Relaxed structures: R-3m PtCoO2(0001) on R-3 MgTiO3(0001)

13 cells of PtCoO2(0001) on 4 of MgTiO3(0001), with [7-5-20] along [1-210]; the film is strained by −0.6% and −0.6% in the plane and +0.4% along its normal. The learned potential PET-MAD placed the film on the substrate, for up to three pairs of terminations. DFT then relaxed up to 6 Å on each side of the interface, with the rest of the substrate held and the rest of the film rigid, and the same atoms of each slab alone.

The interface (26 Co, 32 Mg, 148 O, 26 Pt and 32 Ti atoms), relaxed in r2SCAN+rVV10:
264
Lattice="10.0892 0 0 -5.0446 8.7375 0 0 0 43.2" pbc="T T F"
Mg 2.519 4.367 7.425
Mg 7.564 4.367 7.425
Mg -0.003 8.736 7.425
Mg 5.042 8.736 7.425
O 1.862 0.048 7.755
O 6.906 0.048 7.755
O 4.069 1.589 7.754
O 9.113 1.589 7.754
O 1.63 2.729 7.756
O 6.675 2.729 7.756
O -0.661 4.417 7.755
O 4.384 4.417 7.755
O 1.546 5.957 7.754
O 6.591 5.957 7.754
O -0.892 7.098 7.756
O 4.152 7.098 7.756
Ti -0.003 2.912 8.579
Ti 5.041 2.912 8.579
Ti -2.526 7.28 8.579
Ti 2.519 7.28 8.579
Ti 2.519 1.456 9.088
Ti 7.564 1.456 9.088
Ti -0.003 5.825 9.088
Ti 5.042 5.825 9.088
O 0.847 1.59 9.953
O 5.892 1.59 9.953
O -1.569 2.838 9.952
O 3.476 2.838 9.952
O 0.72 4.308 9.951
O 5.764 4.308 9.951
O -1.675 5.959 9.953
O 3.37 5.959 9.953
O -4.091 7.207 9.952
O 0.954 7.207 9.952
O -1.803 8.677 9.951
O 3.242 8.677 9.951
Mg 0 0.001 10.903
Mg 5.044 0.001 10.903
Mg -2.523 4.369 10.903
Mg 2.522 4.369 10.903
Mg 0 2.913 11.445
Mg 5.044 2.913 11.445
Mg -2.523 7.282 11.445
Mg 2.522 7.282 11.445
O 1.538 0.084 12.369
O 6.583 0.084 12.369
O 4.203 1.29 12.369
O 9.247 1.29 12.369
O 1.826 2.995 12.369
O 6.87 2.995 12.369
O -0.984 4.453 12.369
O 4.061 4.453 12.369
O 1.681 5.659 12.369
O 6.725 5.659 12.369
O -0.697 7.363 12.369
O 4.348 7.363 12.369
Ti 2.522 1.456 13.171
Ti 7.567 1.456 13.171
Ti 0 5.825 13.171
Ti 5.045 5.825 13.171
Ti 0 0 13.784
Ti 5.045 0 13.784
Ti -2.522 4.369 13.784
Ti 2.522 4.369 13.784
O 3.364 0.166 14.587
O 8.409 0.166 14.587
O 0.984 1.372 14.587
O 6.029 1.372 14.587
O 3.219 2.83 14.587
O 8.264 2.83 14.587
O 0.842 4.535 14.587
O 5.886 4.535 14.587
O -1.538 5.741 14.587
O 3.506 5.741 14.587
O 0.697 7.199 14.587
O 5.741 7.199 14.587
Mg 0 2.913 15.483
Mg 5.045 2.913 15.483
Mg -2.522 7.281 15.483
Mg 2.522 7.281 15.483
Mg 2.522 1.456 16.074
Mg 7.567 1.456 16.074
Mg 0 5.825 16.074
Mg 5.045 5.825 16.074
O -0.697 1.538 16.97
O 4.348 1.538 16.97
O 1.538 2.996 16.97
O 6.583 2.996 16.97
O -0.842 4.203 16.97
O 4.203 4.203 16.97
O -3.219 5.907 16.97
O 1.826 5.907 16.97
O -0.984 7.365 16.97
O 4.061 7.365 16.97
O -3.364 8.572 16.97
O 1.681 8.572 16.97
Ti 0 0 17.772
Ti 5.045 0 17.772
Ti -2.522 4.369 17.772
Ti 2.522 4.369 17.772
Ti 0 2.913 18.386
Ti 5.045 2.913 18.386
Ti -2.522 7.281 18.386
Ti 2.522 7.281 18.386
O 0.697 1.374 19.188
O 5.741 1.374 19.188
O -1.68 3.078 19.188
O 3.364 3.078 19.188
O 0.984 4.285 19.188
O 6.029 4.285 19.188
O -1.826 5.743 19.188
O 3.219 5.743 19.188
O -4.203 7.447 19.188
O 0.842 7.447 19.188
O -1.538 8.654 19.188
O 3.506 8.654 19.188
Mg 2.537 1.468 20.04
Mg 7.549 1.463 20.034
Mg 5.048 5.806 20.036
Mg 0.001 5.825 20.236
Mg 0.001 0.001 20.518
Mg -2.469 4.419 20.652
Mg 2.452 4.389 20.652
Mg 0.017 8.666 20.652
O 6.85 0.219 21.601
O 1.809 2.694 21.607
O 6.474 5.824 21.602
O 4.174 1.395 21.65
O -0.785 1.464 21.688
O 6.798 2.92 21.651
O -0.661 4.421 21.689
O 4.163 4.427 21.654
O 1.545 5.954 21.691
O -0.884 7.098 21.688
O 4.171 7.327 21.687
O -3.38 8.687 21.684
Ti 5.045 2.913 22.381
Ti 0.154 3.033 22.566
Ti -2.494 7.094 22.566
Ti 2.344 7.353 22.569
Ti 7.741 1.503 22.841
Ti 4.917 5.956 22.844
Ti 2.483 1.273 22.852
Mg 10.086 0.002 23.169
Ti -0.001 5.825 23.415
O -1.321 2.851 23.845
O 1.093 4.183 23.828
O -1.97 5.697 23.823
O 3.236 6.165 23.846
O 0.876 7.595 23.827
O 8.299 0.079 23.874
O 0.965 1.506 23.871
O 6.214 2.014 23.874
O 3.682 2.358 23.872
O 5.246 4.378 23.873
O 5.873 7.154 23.873
O -1.902 8.455 23.851
Mg 4.902 0.544 24.005
Mg 7.177 3.969 23.987
Mg 3.064 4.23 23.985
Pt -0.005 5.819 25.832
Pt 8.499 0.295 25.93
Pt 1.061 1.218 25.928
Pt -1.033 3.032 25.929
Pt 2.93 6.321 25.931
Pt 5.584 7.218 25.929
Pt -1.876 8.106 25.932
Pt 3.74 2.052 25.963
Pt 6.448 2.226 25.964
Pt 1.591 3.844 25.952
Pt 4.945 4.486 25.963
Pt -2.511 5.432 25.953
Pt 0.926 8.188 25.959
O 8.546 0.426 27.915
O 1.148 1.121 27.914
O 3.865 1.813 27.922
O 6.59 2.44 27.923
O -0.813 3.136 27.916
O 1.915 3.807 27.925
O 4.687 4.487 27.922
O -2.701 5.174 27.927
O 2.737 6.459 27.918
O 5.45 7.185 27.914
O -1.911 7.872 27.917
O 0.795 8.49 27.927
O 0.003 5.822 28.007
Co 2.715 0.682 28.899
Co 5.433 1.34 28.901
Co 8.145 2.004 28.899
Co 0.762 2.686 28.902
Co 3.493 3.364 28.901
Co 6.216 4.032 28.901
Co -1.164 4.71 28.924
Co 1.55 5.369 28.924
Co 4.284 6.048 28.9
Co -3.092 6.735 28.902
Co -0.376 7.39 28.924
Co 2.34 8.049 28.904
Co -5.041 8.736 28.901
O 4.266 0.238 29.874
O 6.984 0.88 29.872
O -0.395 1.564 29.874
O 2.32 2.25 29.872
O 5.047 2.912 29.872
O 7.754 3.569 29.874
O 0.383 4.247 29.886
O 3.124 4.926 29.874
O 5.839 5.605 29.872
O -1.551 6.281 29.886
O 1.178 6.94 29.887
O 3.891 7.609 29.875
O -3.486 8.297 29.874
Pt 4.274 0.226 31.886
Pt 6.99 0.898 31.886
Pt -0.383 1.57 31.886
Pt 2.334 2.242 31.886
Pt 5.05 2.914 31.886
Pt 7.766 3.586 31.886
Pt 0.393 4.258 31.886
Pt 3.11 4.93 31.886
Pt 5.826 5.603 31.886
Pt -1.547 6.275 31.886
Pt 1.169 6.947 31.886
Pt 3.886 7.619 31.886
Pt -3.487 8.291 31.886
O 4.277 0.231 33.855
O 6.993 0.904 33.855
O -0.379 1.576 33.855
O 2.337 2.248 33.855
O 5.053 2.92 33.855
O 7.77 3.592 33.855
O 0.397 4.264 33.855
O 3.113 4.936 33.855
O 5.829 5.608 33.855
O -1.544 6.28 33.855
O 1.173 6.953 33.855
O 3.889 7.625 33.855
O -3.484 8.297 33.855
Co 8.545 0.456 34.861
Co 1.173 1.128 34.861
Co 3.889 1.8 34.861
Co 6.605 2.472 34.861
Co -0.768 3.144 34.861
Co 1.949 3.816 34.861
Co 4.665 4.488 34.861
Co -2.708 5.16 34.861
Co 0.008 5.832 34.861
Co 2.725 6.505 34.861
Co 5.441 7.177 34.861
Co -1.932 7.849 34.861
Co 0.784 8.521 34.861
O 0.009 0.008 35.739
O 2.725 0.68 35.739
O 5.442 1.352 35.739
O 8.158 2.024 35.739
O 0.785 2.696 35.739
O 3.501 3.369 35.739
O 6.218 4.041 35.739
O -1.155 4.713 35.739
O 1.561 5.385 35.739
O 4.277 6.057 35.739
O -3.095 6.729 35.739
O -0.379 7.401 35.739
O 2.337 8.073 35.739

The strained slab of R-3m PtCoO2(0001) alone (26 Co, 52 O and 26 Pt atoms), relaxed in r2SCAN+rVV10:
104
Lattice="10.0892 0 0 -5.0446 8.7375 0 0 0 23.04" pbc="T T F"
Pt 8.539 0.458 6.599
Pt 1.166 1.13 6.599
Pt 3.882 1.802 6.599
Pt 6.599 2.475 6.599
Pt -0.774 3.147 6.599
Pt 1.942 3.819 6.599
Pt 4.658 4.491 6.599
Pt -2.714 5.163 6.599
Pt 0.002 5.835 6.599
Pt 2.718 6.507 6.599
Pt 5.434 7.18 6.599
Pt -1.938 7.851 6.599
Pt 0.778 8.524 6.599
O 8.538 0.446 8.655
O 1.166 1.118 8.655
O 3.882 1.79 8.655
O 6.598 2.462 8.655
O -0.775 3.134 8.655
O 1.942 3.807 8.655
O 4.658 4.479 8.655
O -2.715 5.151 8.655
O 0.001 5.823 8.655
O 2.718 6.495 8.655
O 5.434 7.167 8.655
O -1.939 7.839 8.655
O 0.778 8.511 8.655
Co 2.718 0.67 9.626
Co 5.434 1.342 9.626
Co 8.15 2.014 9.626
Co 0.777 2.686 9.625
Co 3.494 3.358 9.626
Co 6.21 4.03 9.626
Co -1.163 4.702 9.626
Co 1.554 5.375 9.626
Co 4.27 6.046 9.626
Co -3.103 6.719 9.626
Co -0.387 7.391 9.625
Co 2.33 8.063 9.626
Co -5.043 8.735 9.626
O 4.27 0.221 10.606
O 6.986 0.893 10.605
O -0.387 1.565 10.606
O 2.329 2.237 10.605
O 5.046 2.909 10.606
O 7.762 3.581 10.606
O 0.389 4.253 10.605
O 3.106 4.926 10.605
O 5.822 5.598 10.606
O -1.551 6.27 10.606
O 1.165 6.942 10.606
O 3.882 7.614 10.606
O -3.491 8.286 10.605
Pt 4.271 0.224 12.611
Pt 6.988 0.896 12.611
Pt -0.385 1.568 12.611
Pt 2.331 2.24 12.611
Pt 5.047 2.913 12.611
Pt 7.764 3.585 12.611
Pt 0.391 4.257 12.611
Pt 3.107 4.929 12.611
Pt 5.824 5.601 12.611
Pt -1.549 6.273 12.611
Pt 1.167 6.945 12.611
Pt 3.883 7.617 12.611
Pt -3.49 8.289 12.611
O 4.275 0.23 14.58
O 6.991 0.902 14.58
O -0.382 1.574 14.58
O 2.334 2.246 14.58
O 5.051 2.918 14.58
O 7.767 3.591 14.58
O 0.394 4.263 14.58
O 3.111 4.935 14.58
O 5.827 5.607 14.58
O -1.546 6.279 14.58
O 1.17 6.951 14.58
O 3.887 7.623 14.58
O -3.486 8.295 14.58
Co 8.543 0.454 15.585
Co 1.17 1.126 15.585
Co 3.886 1.798 15.585
Co 6.603 2.47 15.585
Co -0.77 3.142 15.585
Co 1.946 3.815 15.585
Co 4.662 4.487 15.585
Co -2.71 5.159 15.585
Co 0.006 5.831 15.585
Co 2.722 6.503 15.585
Co 5.439 7.175 15.585
Co -1.934 7.847 15.585
Co 0.782 8.519 15.585
O 0.006 0.006 16.464
O 2.723 0.679 16.464
O 5.439 1.351 16.464
O 8.155 2.023 16.464
O 0.782 2.695 16.464
O 3.499 3.367 16.464
O 6.215 4.039 16.464
O -1.158 4.711 16.464
O 1.559 5.383 16.464
O 4.275 6.056 16.464
O -3.098 6.728 16.464
O -0.382 7.4 16.464
O 2.335 8.072 16.464

The interface (26 Co, 32 Mg, 148 O, 26 Pt and 32 Ti atoms), relaxed in r2SCAN+rVV10:
264
Lattice="10.0892 0 0 -5.0446 8.7375 0 0 0 43.2" pbc="T T F"
Mg 2.519 4.367 7.095
Mg 7.564 4.367 7.095
Mg -0.003 8.736 7.095
Mg 5.042 8.736 7.095
O 1.862 0.048 7.425
O 6.906 0.048 7.425
O 4.069 1.589 7.424
O 9.113 1.589 7.424
O 1.63 2.729 7.427
O 6.675 2.729 7.427
O -0.661 4.417 7.425
O 4.384 4.417 7.425
O 1.546 5.957 7.424
O 6.591 5.957 7.424
O -0.892 7.098 7.427
O 4.152 7.098 7.427
Ti -0.003 2.912 8.249
Ti 5.041 2.912 8.249
Ti -2.526 7.28 8.249
Ti 2.519 7.28 8.249
Ti 2.519 1.456 8.758
Ti 7.564 1.456 8.758
Ti -0.003 5.825 8.758
Ti 5.042 5.825 8.758
O 0.847 1.59 9.623
O 5.892 1.59 9.623
O -1.569 2.838 9.622
O 3.476 2.838 9.622
O 0.72 4.308 9.621
O 5.764 4.308 9.621
O -1.675 5.959 9.623
O 3.37 5.959 9.623
O -4.091 7.207 9.622
O 0.954 7.207 9.622
O -1.803 8.677 9.621
O 3.242 8.677 9.621
Mg 0 0.001 10.573
Mg 5.044 0.001 10.573
Mg -2.523 4.369 10.573
Mg 2.522 4.369 10.573
Mg 0 2.913 11.115
Mg 5.044 2.913 11.115
Mg -2.523 7.282 11.115
Mg 2.522 7.282 11.115
O 1.538 0.084 12.039
O 6.583 0.084 12.039
O 4.203 1.29 12.039
O 9.247 1.29 12.039
O 1.826 2.995 12.039
O 6.87 2.995 12.039
O -0.984 4.453 12.039
O 4.061 4.453 12.039
O 1.681 5.659 12.039
O 6.725 5.659 12.039
O -0.697 7.363 12.039
O 4.348 7.363 12.039
Ti 2.522 1.456 12.841
Ti 7.567 1.456 12.841
Ti 0 5.825 12.841
Ti 5.045 5.825 12.841
Ti 0 0 13.455
Ti 5.045 0 13.455
Ti -2.522 4.369 13.455
Ti 2.522 4.369 13.455
O 3.364 0.166 14.257
O 8.409 0.166 14.257
O 0.984 1.372 14.257
O 6.029 1.372 14.257
O 3.219 2.83 14.257
O 8.264 2.83 14.257
O 0.842 4.535 14.257
O 5.886 4.535 14.257
O -1.538 5.741 14.257
O 3.506 5.741 14.257
O 0.697 7.199 14.257
O 5.741 7.199 14.257
Mg 0 2.913 15.153
Mg 5.045 2.913 15.153
Mg -2.522 7.281 15.153
Mg 2.522 7.281 15.153
Mg 2.522 1.456 15.744
Mg 7.567 1.456 15.744
Mg 0 5.825 15.744
Mg 5.045 5.825 15.744
O -0.697 1.538 16.64
O 4.348 1.538 16.64
O 1.538 2.996 16.64
O 6.583 2.996 16.64
O -0.842 4.203 16.64
O 4.203 4.203 16.64
O -3.219 5.907 16.64
O 1.826 5.907 16.64
O -0.984 7.365 16.64
O 4.061 7.365 16.64
O -3.364 8.572 16.64
O 1.681 8.572 16.64
Ti 0 0 17.442
Ti 5.045 0 17.442
Ti -2.522 4.369 17.442
Ti 2.522 4.369 17.442
Ti 0 2.913 18.056
Ti 5.045 2.913 18.056
Ti -2.522 7.281 18.056
Ti 2.522 7.281 18.056
O 0.697 1.374 18.858
O 5.741 1.374 18.858
O -1.68 3.078 18.858
O 3.364 3.078 18.858
O 0.984 4.285 18.858
O 6.029 4.285 18.858
O -1.826 5.743 18.858
O 3.219 5.743 18.858
O -4.203 7.447 18.858
O 0.842 7.447 18.858
O -1.538 8.654 18.858
O 3.506 8.654 18.858
Mg 2.524 1.455 19.761
Mg 7.568 1.456 19.77
Mg 0.001 5.823 19.771
Mg 5.047 5.826 19.768
Mg -2.52 4.367 20.368
Mg 2.526 4.369 20.374
Mg -5.044 8.736 20.373
Mg 0.006 8.734 20.374
O 1.84 0.058 21.244
O 4.08 1.563 21.243
O 9.118 1.56 21.247
O 1.654 2.746 21.247
O 4.368 4.425 21.249
O 6.887 0.056 21.264
O 6.706 2.748 21.262
O -0.689 4.428 21.264
O 1.557 5.928 21.26
O 6.604 5.925 21.259
O -0.86 7.112 21.251
O 4.186 7.113 21.256
Ti -0.001 2.906 22.196
Ti 5.045 2.907 22.19
Ti -2.512 7.29 22.195
Ti 2.536 7.272 22.215
Ti 7.577 1.434 22.635
Ti 2.513 1.455 22.617
Ti 0.013 5.831 22.635
Ti 5.052 5.834 22.629
O 5.9 1.549 23.43
O 0.851 1.555 23.41
O -1.575 2.816 23.427
O 3.443 2.858 23.398
O 0.748 4.326 23.431
O 5.776 4.321 23.426
O 3.394 5.933 23.422
O -1.649 5.96 23.434
O -4.105 7.214 23.434
O 0.936 7.21 23.433
O -1.777 8.703 23.397
O 3.278 8.69 23.431
Mg -2.504 4.363 24.113
Mg 2.532 4.382 24.26
Mg -5.032 8.726 24.292
Mg -0.003 8.723 24.262
O 3.959 0.162 26.102
O 1.158 0.805 26.108
O 8.577 1.497 26.148
O 3.117 2.887 26.126
O -2.31 4.208 26.108
O 2.35 5.49 26.087
O 4.328 7.598 26.087
O 1.538 8.255 26.1
O 5.847 2.19 26.159
O 0.417 3.524 26.152
O 5.064 4.87 26.161
O -0.358 6.219 26.164
O -3.07 6.879 26.152
Co 7.01 1.065 27.047
Co 4.297 1.744 27.049
Co 1.572 2.399 27.044
Co -1.131 3.069 27.049
Co 5.466 6.445 27.043
Co 2.741 7.115 27.003
Co -2.684 8.448 27.036
Co 9.722 0.389 27.091
Co 6.223 3.753 27.061
Co 3.522 4.425 27.079
Co 0.797 5.084 27.055
Co -1.908 5.78 27.061
Co 0.039 7.777 27.08
O 2.744 1.28 28.041
O 3.899 6.016 28.038
O 1.218 6.654 28.042
O 3.114 8.658 28.043
O 5.455 0.624 28.055
O 0.025 1.961 28.058
O 7.407 2.635 28.052
O 4.682 3.303 28.06
O 1.964 3.962 28.056
O -0.756 4.645 28.055
O 6.622 5.318 28.055
O -1.523 7.34 28.056
O -4.224 8.009 28.053
Pt 5.461 0.619 30.035
Pt 2.746 1.284 30.029
Pt 0.025 1.96 30.036
Pt 7.406 2.63 30.033
Pt 4.686 3.303 30.037
Pt 1.967 3.966 30.035
Pt -0.745 4.648 30.034
Pt 6.622 5.318 30.035
Pt 3.908 6 30.027
Pt 1.202 6.66 30.029
Pt -1.523 7.332 30.035
Pt -4.229 8.007 30.034
Pt 3.126 8.669 30.029
O 5.463 0.613 32.04
O 2.747 1.285 32.04
O 0.031 1.957 32.04
O 7.403 2.629 32.04
O 4.687 3.301 32.04
O 1.971 3.973 32.04
O -0.745 4.645 32.04
O 6.628 5.317 32.04
O 3.911 5.989 32.04
O 1.195 6.662 32.04
O -1.522 7.334 32.04
O -4.238 8.006 32.04
O 3.135 8.678 32.04
Co 3.911 0.165 33.009
Co 1.195 0.837 33.009
Co 8.568 1.509 33.009
Co 5.851 2.181 33.009
Co 3.135 2.853 33.009
Co 0.419 3.525 33.009
Co -2.298 4.197 33.009
Co 5.075 4.869 33.009
Co 2.359 5.542 33.009
Co -0.357 6.214 33.009
Co -3.074 6.886 33.009
Co 4.299 7.558 33.009
Co 1.583 8.23 33.009
O 9.733 0.388 33.951
O 7.016 1.06 33.951
O 4.3 1.733 33.951
O 1.584 2.405 33.951
O -1.133 3.077 33.951
O 6.24 3.749 33.951
O 3.524 4.421 33.951
O 0.808 5.093 33.951
O -1.909 5.765 33.951
O 5.464 6.437 33.951
O 2.748 7.11 33.951
O 0.032 7.782 33.951
O -2.685 8.454 33.951
Pt 9.753 0.379 36.07
Pt 7.037 1.052 36.07
Pt 4.321 1.724 36.07
Pt 1.604 2.396 36.07
Pt -1.112 3.068 36.07
Pt 6.261 3.74 36.07
Pt 3.545 4.412 36.07
Pt 0.828 5.084 36.07
Pt -1.888 5.756 36.07
Pt 5.485 6.428 36.07
Pt 2.768 7.101 36.07
Pt 0.052 7.773 36.07
Pt -2.664 8.445 36.07

The strained slab of R-3m PtCoO2(0001) alone (26 Co, 52 O and 26 Pt atoms), relaxed in r2SCAN+rVV10:
104
Lattice="10.0892 0 0 -5.0446 8.7375 0 0 0 23.04" pbc="T T F"
O 3.919 0.159 6.547
O 1.202 0.831 6.546
O 8.575 1.503 6.546
O 5.859 2.175 6.546
O 3.143 2.848 6.547
O 0.426 3.52 6.547
O -2.29 4.192 6.547
O 5.083 4.864 6.547
O 2.366 5.536 6.546
O -0.35 6.208 6.546
O -3.066 6.88 6.547
O 4.307 7.552 6.547
O 1.59 8.225 6.547
Co 9.739 0.383 7.436
Co 7.023 1.055 7.437
Co 4.307 1.727 7.436
Co 1.59 2.399 7.436
Co -1.126 3.071 7.436
Co 6.247 3.744 7.436
Co 3.53 4.416 7.436
Co 0.814 5.088 7.436
Co -1.902 5.76 7.436
Co 5.471 6.432 7.436
Co 2.754 7.104 7.436
Co 0.038 7.776 7.436
Co -2.678 8.448 7.436
O 5.47 0.607 8.448
O 2.754 1.279 8.448
O 0.038 1.952 8.448
O 7.411 2.624 8.448
O 4.694 3.296 8.448
O 1.978 3.968 8.448
O -0.739 4.64 8.448
O 6.634 5.312 8.448
O 3.918 5.984 8.448
O 1.202 6.656 8.448
O -1.515 7.329 8.448
O -4.231 8.001 8.448
O 3.142 8.672 8.448
Pt 5.47 0.606 10.429
Pt 2.754 1.278 10.429
Pt 0.038 1.95 10.429
Pt 7.41 2.622 10.429
Pt 4.694 3.295 10.429
Pt 1.978 3.967 10.429
Pt -0.739 4.639 10.429
Pt 6.634 5.311 10.429
Pt 3.918 5.983 10.429
Pt 1.202 6.655 10.429
Pt -1.515 7.327 10.429
Pt -4.231 7.999 10.429
Pt 3.142 8.671 10.429
O 5.469 0.605 12.434
O 2.753 1.277 12.434
O 0.036 1.949 12.434
O 7.409 2.621 12.434
O 4.693 3.293 12.434
O 1.977 3.965 12.434
O -0.74 4.637 12.434
O 6.633 5.309 12.434
O 3.917 5.981 12.434
O 1.2 6.653 12.434
O -1.516 7.326 12.434
O -4.232 7.998 12.434
O 3.141 8.67 12.434
Co 3.917 0.157 13.403
Co 1.2 0.829 13.403
Co 8.573 1.501 13.403
Co 5.857 2.173 13.403
Co 3.141 2.845 13.403
Co 0.424 3.517 13.403
Co -2.292 4.189 13.403
Co 5.081 4.861 13.403
Co 2.365 5.533 13.403
Co -0.352 6.205 13.403
Co -3.068 6.878 13.403
Co 4.305 7.55 13.403
Co 1.588 8.222 13.403
O 9.738 0.38 14.345
O 7.022 1.052 14.345
O 4.306 1.724 14.345
O 1.589 2.397 14.345
O -1.127 3.069 14.345
O 6.246 3.741 14.345
O 3.53 4.413 14.345
O 0.813 5.085 14.345
O -1.903 5.757 14.345
O 5.47 6.429 14.345
O 2.754 7.101 14.345
O 0.037 7.774 14.345
O -2.679 8.446 14.345
Pt 9.759 0.371 16.464
Pt 7.043 1.043 16.464
Pt 4.326 1.716 16.464
Pt 1.61 2.388 16.464
Pt -1.106 3.06 16.464
Pt 6.266 3.732 16.464
Pt 3.55 4.404 16.464
Pt 0.834 5.076 16.464
Pt -1.882 5.748 16.464
Pt 5.49 6.42 16.464
Pt 2.774 7.092 16.464
Pt 0.058 7.765 16.464
Pt -2.659 8.437 16.464
